Relaxed crystal structures

ScGa7N8 (Cm), relaxed in r2SCAN:
{"group": "Cm", "cell": {"a": 10.434, "b": 6.445, "c": 7.64, "beta": 133}, "sites": [["Sc", "2a", 0, 0, 0], ["Ga", "2a", 0.0884, 0, 0.6671], ["Ga", "2a", 0.504, 0, 0.0043], ["Ga", "2a", 0.5812, 0, 0.6645], ["Ga", "4b", 0.2518, 0.2526, 0.5012], ["Ga", "4b", 0.338, 0.248, 0.1709], ["N", "2a", 0.1984, 0, 0.9997], ["N", "2a", 0.2771, 0, 0.6679], ["N", "2a", 0.6937, 0, 0.0023], ["N", "2a", 0.7623, 0, 0.6538], ["N", "4b", 0.027, 0.2599, 0.1763], ["N", "4b", 0.4406, 0.2518, 0.5021]]}

LaGaN2 (I-42d), relaxed in r2SCAN:
{"group": "I-42d", "cell": {"a": 5.686, "c": 7.18}, "sites": [["Ga", "4a", 0, 0, 0], ["La", "4b", 0, 0, 0.5], ["N", "8d", 0.1814, 0.25, 0.125]]}

LaGaN2 (P212121), relaxed in r2SCAN:
{"group": "P2_12_12_1", "cell": {"a": 5.665, "b": 5.615, "c": 7.232}, "sites": [["La", "4a", 0.0005, 0.193, 0.376], ["Ga", "4a", 0.0201, 0.242, 0.8732], ["N", "4a", 0.1733, 0.022, 0.7037], ["N", "4a", 0.2006, 0.5712, 0.4647]]}

MgGa2HfN4 (R-3m), relaxed in r2SCAN:
{"group": "R-3m", "cell": {"a": 3.186, "c": 31.381}, "sites": [["Hf", "3a", 0, 0, 0], ["Mg", "3b", 0, 0, 0.5], ["Ga", "6c", 0, 0, 0.2384], ["N", "6c", 0, 0, 0.297], ["N", "6c", 0, 0, 0.1231]]}

AcGaN2 (P212121), relaxed in r2SCAN:
{"group": "P2_12_12_1", "cell": {"a": 5.767, "b": 5.733, "c": 7.44}, "sites": [["Ac", "4a", 0.006, 0.1862, 0.3769], ["Ga", "4a", 0.0225, 0.2423, 0.8728], ["N", "4a", 0.1617, 0.0237, 0.7031], ["N", "4a", 0.1954, 0.5837, 0.4641]]}

LaGa2AlN4 (P3121), relaxed in r2SCAN:
{"group": "P3_121", "cell": {"a": 5.263, "c": 12.769}, "sites": [["Al", "3a", 0.709, 0, "1/3"], ["La", "3b", 0.5908, 0, "5/6"], ["Ga", "6c", 0.5838, 0.9411, 0.08], ["N", "6c", 0.4908, 0.5419, 0.1141], ["N", "6c", 0.2406, 0.9088, -0.0024]]}

SrGa2TiN4 (P3121), relaxed in r2SCAN:
{"group": "P3_121", "cell": {"a": 5.309, "c": 12.946}, "sites": [["Ti", "3a", 0.7114, 0, "1/3"], ["Sr", "3b", 0.5893, 0, "5/6"], ["Ga", "6c", 0.5742, 0.9407, 0.0798], ["N", "6c", 0.4845, 0.5438, 0.1151], ["N", "6c", 0.2349, 0.9019, -0.0022]]}

BeGa2ThN4 (P3121), relaxed in r2SCAN:
{"group": "P3_121", "cell": {"a": 5.122, "c": 12.434}, "sites": [["Be", "3a", 0.7105, 0, "1/3"], ["Th", "3b", 0.5754, 0, "5/6"], ["Ga", "6c", 0.5918, 0.9303, 0.0791], ["N", "6c", 0.4926, 0.5224, 0.1111], ["N", "6c", 0.2411, 0.9169, -0.0012]]}

LaGa2N3 (Cmc21), relaxed in r2SCAN:
{"group": "Cmc2_1", "cell": {"a": 10.397, "b": 5.952, "c": 5.426}, "sites": [["La", "4a", 0, 0.2969, 0.995], ["Ga", "8b", 0.1766, 0.8323, 0.0135], ["N", "8b", 0.2013, 0.8722, 0.3667], ["N", "4a", 0, 0.2861, 0.4712]]}

La2Ga3AlN6 (P1), relaxed in r2SCAN:
{"group": "P1", "cell": {"a": 5.962, "b": 5.956, "c": 5.404, "alpha": 90.06, "beta": 89.96, "gamma": 59.49}, "sites": [["La", "1a", 0.703, 0.297, 0.995], ["La", "1a", 0.2952, 0.7049, 0.4962], ["Al", "1a", 0.3449, 0.0086, 0.0148], ["Ga", "1a", 0.9921, 0.6546, 0.0138], ["Ga", "1a", 0.6543, 0.9893, 0.516], ["Ga", "1a", 0.0129, 0.3407, 0.5156], ["N", "1a", 0.3313, 0.073, 0.3573], ["N", "1a", 0.9278, 0.6684, 0.3686], ["N", "1a", 0.6644, 0.924, 0.8709], ["N", "1a", 0.0833, 0.3209, 0.8698], ["N", "1a", 0.7148, 0.2845, 0.4761], ["N", "1a", 0.2794, 0.7282, 0.9757]]}

La2Ga3AlN6 (P1), relaxed in PBEsol:
{"group": "P1", "cell": {"a": 5.948, "b": 5.941, "c": 5.382, "alpha": 90.07, "beta": 89.96, "gamma": 59.5}, "sites": [["La", "1a", 0.703, 0.297, 0.995], ["La", "1a", 0.2949, 0.7049, 0.4963], ["Al", "1a", 0.3463, 0.0064, 0.0141], ["Ga", "1a", 0.9942, 0.6531, 0.0131], ["Ga", "1a", 0.6534, 0.9909, 0.5152], ["Ga", "1a", 0.0108, 0.3414, 0.5148], ["N", "1a", 0.3298, 0.0715, 0.3582], ["N", "1a", 0.9288, 0.6695, 0.3687], ["N", "1a", 0.6668, 0.9251, 0.871], ["N", "1a", 0.0817, 0.3194, 0.8699], ["N", "1a", 0.7092, 0.2898, 0.4744], ["N", "1a", 0.2856, 0.7215, 0.9744]]}

CaGa3AlThN6 (P1), relaxed in PBEsol:
{"group": "P1", "cell": {"a": 5.94, "b": 5.933, "c": 5.242, "alpha": 90.13, "beta": 89.98, "gamma": 59.61}, "sites": [["Ca", "1a", 0.703, 0.297, 0.995], ["Th", "1a", 0.3082, 0.6909, 0.5001], ["Al", "1a", 0.3382, 0.0161, 0.0176], ["Ga", "1a", 0.9833, 0.6616, 0.0152], ["Ga", "1a", 0.6533, 0.9969, 0.5264], ["Ga", "1a", 0.0038, 0.3414, 0.5261], ["N", "1a", 0.3272, 0.057, 0.378], ["N", "1a", 0.9417, 0.6715, 0.3879], ["N", "1a", 0.6595, 0.9383, 0.8857], ["N", "1a", 0.069, 0.3267, 0.8846], ["N", "1a", 0.6981, 0.3004, 0.4689], ["N", "1a", 0.2844, 0.7229, 0.9674]]}

BaGa3AlThN6 (P1), relaxed in PBEsol:
{"group": "P1", "cell": {"a": 5.931, "b": 5.94, "c": 5.446, "alpha": 89.73, "beta": 90.53, "gamma": 60.39}, "sites": [["Ba", "1a", 0.703, 0.297, 0.995], ["Th", "1a", 0.2953, 0.7096, 0.5121], ["Al", "1a", 0.3285, 0.0276, -0.0044], ["Ga", "1a", 0.9731, 0.6717, -0.0048], ["Ga", "1a", 0.6429, 1.0015, 0.5099], ["Ga", "1a", 0.0033, 0.3565, 0.51], ["N", "1a", 0.3161, 0.0699, 0.3451], ["N", "1a", 0.9335, 0.6865, 0.3558], ["N", "1a", 0.6437, 0.8909, 0.8409], ["N", "1a", 0.1177, 0.3446, 0.842], ["N", "1a", 0.6872, 0.315, 0.4905], ["N", "1a", 0.2169, 0.7901, 0.9241]]}

SrGa4ThN6 (Cm), relaxed in PBEsol:
{"group": "Cm", "cell": {"a": 5.969, "b": 10.363, "c": 5.355, "beta": 89.71}, "sites": [["Sr", "2a", 0.297, 0, 0.995], ["Th", "2a", 0.7007, 0, 0.5064], ["Ga", "4b", 0.8433, 0.1771, 0.0095], ["Ga", "4b", 0.1774, 0.1757, 0.5193], ["N", "4b", 0.8733, 0.1915, 0.3745], ["N", "4b", 0.1301, 0.21, 0.8651], ["N", "2a", 0.3116, 0, 0.4804], ["N", "2a", 0.7355, 0, 0.9479]]}

BaGa3AlThN6 (P1), relaxed in r2SCAN:
{"group": "P1", "cell": {"a": 5.945, "b": 5.954, "c": 5.463, "alpha": 89.74, "beta": 90.51, "gamma": 60.44}, "sites": [["Ba", "1a", 0.703, 0.297, 0.995], ["Th", "1a", 0.2986, 0.7065, 0.5126], ["Al", "1a", 0.3291, 0.0274, 0.9933], ["Ga", "1a", 0.9733, 0.6711, 0.9931], ["Ga", "1a", 0.6467, -0.0031, 0.5089], ["Ga", "1a", 0.0082, 0.3527, 0.509], ["N", "1a", 0.3206, 0.0672, 0.342], ["N", "1a", 0.9362, 0.6823, 0.3535], ["N", "1a", 0.6435, 0.886, 0.8388], ["N", "1a", 0.1229, 0.3441, 0.8399], ["N", "1a", 0.6942, 0.3082, 0.4907], ["N", "1a", 0.2107, 0.7965, 0.9212]]}

Ba2La2Ga9Al3Th2N18 (P1), relaxed in PBEsol:
{"group": "P1", "cell": {"a": 5.957, "b": 5.949, "c": 16.166, "alpha": 90.13, "beta": 90.04, "gamma": 60.09}, "sites": [["Ba", "1a", 0.6943, 0.307, 1.0004], ["Ba", "1a", 0.2988, 0.6987, 0.5006], ["La", "1a", 0.7053, 0.2956, 0.6584], ["La", "1a", 0.2905, 0.7097, 0.1592], ["Th", "1a", 0.6996, 0.3029, 0.3315], ["Th", "1a", 0.2997, 0.7029, 0.8316], ["Al", "1a", 0.3269, 0.0299, -0.0002], ["Al", "1a", 0.3496, 0.0061, 0.3366], ["Al", "1a", 0.3517, 0.002, 0.6715], ["Ga", "1a", 0.9712, 0.6739, -0.0004], ["Ga", "1a", 0.9964, 0.652, 0.3365], ["Ga", "1a", 0.9987, 0.6486, 0.6709], ["Ga", "1a", 0.6465, 0.9985, 0.1712], ["Ga", "1a", 0.6671, 0.9723, 0.5007], ["Ga", "1a", 0.6507, 0.9959, 0.8374], ["Ga", "1a", 0.0046, 0.3494, 0.1709], ["Ga", "1a", 0.0295, 0.3262, 0.5006], ["Ga", "1a", 0.0077, 0.3473, 0.8374], ["N", "1a", 0.3209, 0.0839, 0.1171], ["N", "1a", 0.3452, 0.0911, 0.4467], ["N", "1a", 0.327, 0.0675, 0.7864], ["N", "1a", 0.9173, 0.68, 0.121], ["N", "1a", 0.906, 0.6524, 0.4493], ["N", "1a", 0.9352, 0.6748, 0.7896], ["N", "1a", 0.6692, 0.9339, 0.29], ["N", "1a", 0.6735, 0.9158, 0.6221], ["N", "1a", 0.6459, 0.9083, 0.9504], ["N", "1a", 0.0759, 0.3183, 0.2894], ["N", "1a", 0.0915, 0.3124, 0.6217], ["N", "1a", 0.0992, 0.3426, 0.9505], ["N", "1a", 0.6988, 0.3017, 0.1738], ["N", "1a", 0.7609, 0.237, 0.4789], ["N", "1a", 0.7023, 0.2991, 0.8161], ["N", "1a", 0.2948, 0.7145, 0.3167], ["N", "1a", 0.2945, 0.7131, 0.6729], ["N", "1a", 0.2259, 0.7814, 0.9791]]}
